Relaxed point defects in CaPbTe2 (I41/amd)

Each is one defect in a periodic cell, named by the atoms that it adds and removes. Nearby atoms may have rearranged, and its site needn't be the most stable one. Unless it was free, the lattice is the bulk crystal's, which may come from another functional.

One Te vacancy (Ca16Pb16Te31), relaxed in r2SCAN+rVV10:
63
Lattice="-12.858 0 0 -12.858 -12.858 0 6.429 6.429 12.879" pbc="T T T"
Pb -22.49 -9.646 0.01
Pb -16.084 -9.646 0.01
Pb -9.632 -3.212 0.01
Pb -3.226 -3.212 0.01
Ca -6.429 0 0.002
Te -19.287 -9.653 0.054
Te -12.858 -9.687 0.099
Te -12.858 -3.171 0.099
Te -6.429 -3.205 0.054
Ca -19.287 -9.664 3.229
Pb -16.08 -6.429 3.23
Te -12.858 -6.429 3.189
Pb -9.636 -6.429 3.23
Te -6.429 -6.429 3.184
Ca -6.429 -3.194 3.229
Te -6.429 0 3.169
Te -16.051 -9.648 3.272
Ca -12.858 -9.55 3.262
Te -9.665 -9.648 3.272
Ca -12.858 -3.308 3.262
Te -16.051 -3.21 3.272
Te -9.665 -3.21 3.272
Pb -9.763 0 3.286
Pb -3.095 0 3.286
Pb 0 0 5.782
Te -19.287 -9.645 6.422
Pb -6.429 -6.429 6.414
Te -12.858 -3.176 6.408
Te -6.429 -3.213 6.422
Pb -6.429 0 6.407
Te 0 3.176 6.408
Te -16.072 -6.429 6.486
Pb -12.858 -6.429 6.453
Te -9.644 -6.429 6.486
Ca -16.064 -3.211 6.459
Ca -9.652 -3.211 6.459
Te -9.677 0 6.47
Te -3.181 0 6.47
Ca -3.206 3.211 6.459
Ca 3.206 3.211 6.459
Te -9.64 -3.215 9.644
Te -3.218 -3.215 9.644
Te -9.64 3.215 9.644
Te -3.218 3.215 9.644
Ca -16.057 -6.429 9.674
Te -12.858 -6.429 9.699
Ca -9.659 -6.429 9.674
Te -6.429 -6.429 9.667
Pb -12.858 -3.151 9.654
Pb -6.429 -3.204 9.663
Ca -9.683 0 9.667
Te -6.429 0 9.694
Ca -3.175 0 9.667
Te 0 0 9.722
Pb -6.429 3.204 9.663
Pb 0 3.151 9.654
Ca -6.429 -6.429 12.772
Te -16.104 -6.429 12.87
Te -9.612 -6.429 12.87
Te -9.628 0 12.862
Ca -6.429 0 12.872
Te -3.23 0 12.862
Ca 0 0 12.856
